Relaxed point defects in NdZnAsO (R-3m)

Each is one defect in a periodic cell, named by the atoms that it adds and removes. Nearby atoms may have rearranged, and its site needn't be the most stable one. Unless it was free, the lattice is the bulk crystal's, which may come from another functional.

O in place of one Zn atom (As14Nd14O15Zn13, charge +2), loosely relaxed in r2SCAN:
56
Lattice="-10.1232 -3.5068 0 -8.0985 7.0135 0 -2.0246 -1.1689 -10.5676" pbc="T T T"
Zn -10.078 -3.611 -9.591
Zn -8.15 -0.068 -9.608
Zn -16.17 -0.008 -9.576
Zn -12.19 -0.032 -9.558
Zn -14.136 3.519 -9.617
Zn -10.19 3.484 -9.608
Zn -4.066 -0.206 -9.509
As -12.185 -2.426 -8.958
As -8.097 -2.383 -8.861
As -18.227 1.088 -8.863
As -10.144 1.132 -8.872
As -6.04 1.093 -8.94
As -14.177 1.17 -8.843
As -12.156 4.557 -8.68
Nd -14.172 -1.172 -6.761
Nd -10.11 -1.189 -6.76
Nd -16.211 2.313 -6.755
Nd -8.095 2.301 -6.75
Nd -10.13 5.763 -6.785
Nd -6.062 -1.214 -6.748
Nd -12.154 2.284 -6.715
O -10.14 -3.517 -6.196
O -8.098 -0.023 -6.164
O -4.036 0.015 -6.191
O -10.104 3.401 -6.165
O -6.069 3.472 -6.18
O -12.146 -0.082 -6.138
O -14.196 3.465 -6.144
O -10.134 5.731 -4.486
O -14.19 -1.159 -4.401
O -10.103 -1.177 -4.406
O -6.066 -1.191 -4.409
O -16.204 2.322 -4.409
O -12.159 2.277 -4.371
O -8.075 2.347 -4.394
Nd -10.174 -3.494 -3.887
Nd -4.002 0.018 -3.88
Nd -6.059 3.515 -3.854
Nd -12.146 -0.105 -3.796
Nd -8.081 -0.012 -3.833
Nd -14.19 3.485 -3.847
Nd -10.127 3.456 -3.847
O -2.024 0.805 -2.633
As -8.029 -2.364 -1.714
As -10.17 1.185 -1.722
As -14.117 1.251 -1.695
As -6.126 1.266 -1.699
As -11.989 4.905 -1.614
As -8.275 4.881 -1.609
As -2.02 -0.394 -1.206
Zn -6.047 -1.099 -0.884
Zn -16.212 2.336 -0.877
Zn -9.684 -0.94 -0.756
Zn -12.089 2.403 -0.799
Zn -8.205 2.379 -0.835
Zn -4.396 2.599 -0.748

O in place of one Zn atom (As14Nd14O15Zn13, charge +1, atomic moments summing to 0.6 μB), loosely relaxed in r2SCAN:
56
Lattice="-10.1232 -3.5068 0 -8.0985 7.0135 0 -2.0246 -1.1689 -10.5676" pbc="T T T"
Zn -14.098 3.534 -9.688
Zn -10.067 -3.56 -9.615
Zn -8.119 -0.071 -9.599
Zn -16.166 0.018 -9.599
Zn -12.165 -0.018 -9.605
Zn -10.186 3.524 -9.625
Zn -3.973 -0.09 -9.537
As -8.066 -2.374 -8.854
As -18.217 1.126 -8.86
As -6.013 1.118 -8.924
As -14.156 1.183 -8.854
As -10.114 1.167 -8.875
As -12.114 -2.352 -8.842
As -12.145 4.634 -8.742
Nd -10.085 -1.178 -6.754
Nd -10.125 5.776 -6.755
Nd -14.164 -1.176 -6.738
Nd -6.045 -1.205 -6.718
Nd -16.186 2.32 -6.75
Nd -12.152 2.299 -6.708
Nd -8.1 2.328 -6.725
O -10.118 -3.52 -6.193
O -8.068 0.005 -6.174
O -10.114 3.414 -6.153
O -6.076 3.474 -6.175
O -12.139 -0.077 -6.137
O -4.03 0.004 -6.149
O -14.173 3.478 -6.142
O -10.12 5.73 -4.452
O -14.222 -1.163 -4.395
O -10.06 -1.168 -4.428
O -6.078 -1.191 -4.389
O -16.189 2.311 -4.407
O -12.163 2.279 -4.374
O -8.095 2.345 -4.365
Nd -10.145 -3.494 -3.894
Nd -12.144 -0.155 -3.798
Nd -8.076 -0.018 -3.834
Nd -3.98 -0.003 -3.828
Nd -10.157 3.447 -3.817
Nd -14.17 3.484 -3.82
Nd -6.073 3.51 -3.843
O -12.104 -2.5 -2.779
As -8.106 -2.386 -1.69
As -10.199 1.064 -1.673
As -14.16 1.157 -1.696
As -6.144 1.201 -1.685
As -12.116 4.742 -1.665
As -8.319 4.894 -1.595
As -1.892 -0.087 -1.235
Zn -6.081 -1.186 -0.891
Zn -16.233 2.299 -0.901
Zn -12.143 2.37 -0.877
Zn -10.008 -1.226 -0.754
Zn -8.224 2.303 -0.823
Zn -4.373 2.504 -0.746

Zn in place of one As atom (As13Nd14O14Zn15, charge -2, atomic moments summing to 0.6 μB), loosely relaxed in r2SCAN:
56
Lattice="-10.1232 -3.5068 0 -8.0985 7.0135 0 -2.0246 -1.1689 -10.5676" pbc="T T T"
Zn -4.027 -0.135 -9.688
Zn -16.156 -0.024 -9.668
Zn -12.141 0.029 -9.659
Zn -10.155 -3.509 -9.646
Zn -8.113 -0.002 -9.647
Zn -14.079 3.63 -9.571
Zn -10.192 3.658 -9.609
As -12.183 -2.32 -8.917
As -8.14 -2.344 -8.902
As -6.04 1.131 -8.917
As -18.165 1.164 -8.901
As -14.166 1.194 -8.909
As -10.127 1.23 -8.915
Zn -12.144 4.673 -8.722
Nd -14.164 -1.159 -6.772
Nd -10.127 -1.172 -6.79
Nd -6.023 -1.219 -6.803
Nd -16.214 2.332 -6.767
Nd -8.086 2.314 -6.773
Nd -12.149 2.424 -6.806
Nd -10.178 5.804 -6.816
O -10.102 -3.498 -6.176
O -12.148 -0.038 -6.186
O -8.123 -0.006 -6.184
O -6.075 3.493 -6.175
O -4.047 0.051 -6.146
O -14.235 3.461 -6.129
O -10.047 3.46 -6.13
O -10.138 5.83 -4.451
O -10.116 -1.164 -4.429
O -6.088 -1.178 -4.434
O -14.187 -1.139 -4.418
O -16.217 2.318 -4.413
O -12.149 2.337 -4.437
O -8.07 2.301 -4.418
Nd -10.144 -3.532 -3.828
Nd -12.145 -0.012 -3.845
Nd -8.098 -0.02 -3.836
Nd -4.039 -0.018 -3.817
Nd -14.172 3.495 -3.809
Nd -10.118 3.509 -3.805
Nd -6.088 3.504 -3.811
As -2.028 1.13 -1.769
As -12.141 4.674 -1.779
As -8.123 4.673 -1.752
As -8.112 -2.358 -1.711
As -6.075 1.144 -1.703
As -14.173 1.153 -1.716
As -10.127 1.163 -1.719
Zn -4.02 2.315 -0.952
Zn -10.157 -1.172 -0.948
Zn -6.05 -1.213 -0.93
Zn -16.222 2.304 -0.935
Zn -12.151 2.381 -0.936
Zn -8.091 2.37 -0.941
Zn -10.145 5.828 -0.661
